Relaxed structures from a DFT study of rutile TiO2 with 1 Mg for Ti and 1 O vacancy in 8 formula units; lowest arrangement found, (110) film clamped to the lattice of IrO2

They can include metastable forms, forms that only their symmetry keeps from distorting, and reference structures, such as a clean host or a free molecule. Many lattices were held, and may come from another functional. Learned potentials proposed many of the starting structures, and made any amorphous part.

A crystal, started in the rutile structure (MgTi7O15), relaxed in PBEsol while clamped as a (110) film:
{"group": "Cm", "cell": {"a": 14.164, "b": 6.236, "c": 6.476, "beta": 117.01}, "sites": [["Mg", "2a", 0.367, 0.5, 0.3867], ["O", "2a", 0.0024, 0.5, 0.1952], ["O", "2a", 0.0027, 0.5, 0.798], ["O", "2a", 0.0131, 0, 0.6735], ["O", "2a", 0.2405, 0.5, 0.4473], ["O", "2a", 0.2421, 0.5, 0.035], ["O", "2a", 0.2596, 0, 0.5642], ["O", "2a", 0.2613, 0, 0.9629], ["O", "4b", 0.1195, 0.1954, 0.1189], ["O", "4b", 0.126, 0.2972, 0.6169], ["O", "4b", 0.3818, 0.1931, 0.3746], ["O", "4b", 0.3821, 0.3087, 0.8772], ["Ti", "2a", 0.0115, 0.5, 0.5026], ["Ti", "2a", 0.0122, 0, 0.9449], ["Ti", "2a", 0.1381, 0.5, 0.1418], ["Ti", "2a", 0.1578, 0, 0.6762], ["Ti", "2a", 0.2625, 0.5, 0.7671], ["Ti", "2a", 0.2748, 0, 0.2828], ["Ti", "2a", 0.3984, 0, 0.8887]]}

A crystal, started in the rutile structure (MgTi7O15), relaxed in r2SCAN+rVV10 while clamped as a (110) film:
{"group": "Cm", "cell": {"a": 14.185, "b": 6.246, "c": 6.455, "beta": 116.96}, "sites": [["Mg", "2a", 0.3671, 0.5, 0.3841], ["O", "2a", 0.003, 0.5, 0.7992], ["O", "2a", 0.0031, 0.5, 0.1957], ["O", "2a", 0.0122, 0, 0.673], ["O", "2a", 0.242, 0.5, 0.4476], ["O", "2a", 0.2427, 0.5, 0.0362], ["O", "2a", 0.2604, 0, 0.5651], ["O", "2a", 0.2607, 0, 0.9612], ["O", "4b", 0.1205, 0.1947, 0.1206], ["O", "4b", 0.1263, 0.2971, 0.6165], ["O", "4b", 0.3817, 0.1932, 0.3741], ["O", "4b", 0.3827, 0.3087, 0.8793], ["Ti", "2a", 0.0098, 0.5, 0.5011], ["Ti", "2a", 0.012, 0, 0.946], ["Ti", "2a", 0.1379, 0.5, 0.1424], ["Ti", "2a", 0.1566, 0, 0.674], ["Ti", "2a", 0.2617, 0.5, 0.7662], ["Ti", "2a", 0.2737, 0, 0.2814], ["Ti", "2a", 0.3976, 0, 0.8878]]}

A crystal, started in the rutile structure (MgTi7O15), relaxed in LDA while clamped as a (110) film:
{"group": "Cm", "cell": {"a": 14.081, "b": 6.196, "c": 6.404, "beta": 116.88}, "sites": [["Mg", "2a", 0.3665, 0.5, 0.3845], ["O", "2a", 0.0028, 0.5, 0.1958], ["O", "2a", 0.0036, 0.5, 0.8], ["O", "2a", 0.0126, 0, 0.6713], ["O", "2a", 0.2405, 0.5, 0.4472], ["O", "2a", 0.2424, 0.5, 0.0358], ["O", "2a", 0.2598, 0, 0.565], ["O", "2a", 0.2626, 0, 0.9637], ["O", "4b", 0.1201, 0.1946, 0.1187], ["O", "4b", 0.1265, 0.2974, 0.6184], ["O", "4b", 0.3819, 0.193, 0.3757], ["O", "4b", 0.3825, 0.3087, 0.8772], ["Ti", "2a", 0.0105, 0.5, 0.5028], ["Ti", "2a", 0.0115, 0, 0.9443], ["Ti", "2a", 0.1373, 0.5, 0.1396], ["Ti", "2a", 0.1574, 0, 0.6764], ["Ti", "2a", 0.2618, 0.5, 0.7648], ["Ti", "2a", 0.2738, 0, 0.2818], ["Ti", "2a", 0.3977, 0, 0.889]]}

A crystal, started in the rutile structure (1 Mg, 15 O and 7 Ti atoms), relaxed in LDA while clamped as a (110) film:
23
Lattice="4.5247 4.5304 0.0164 4.3813 -4.3812 0 -4.4559 -0.0775 -6.2879" pbc="T T T"
O -1.318 -1.445 -6.234
O 1.405 1.298 -6.214
Ti 2.296 2.233 -4.889
O 0.848 -0.866 -4.691
O -0.843 0.822 -4.712
O 3.637 0.855 -4.694
O 0.942 3.571 -4.699
Mg 2.084 -2.319 -4.504
Ti -0.1 -0.047 -3.338
Ti 4.438 -0.012 -3.177
O 1.354 1.278 -3.198
O 3.145 3.074 -3.156
O 1.252 -3.194 -2.926
O 3.122 -1.326 -2.944
Ti 2.191 2.091 -1.873
Ti 2.17 -2.263 -1.625
O 3.55 -3.607 -1.462
O 5.386 -0.847 -1.492
O 3.601 0.917 -1.481
O 0.871 -0.932 -1.355
O 1.532 1.49 -0.055
Ti 4.524 0.001 -0.021
Ti 0.29 0.25 -0.041
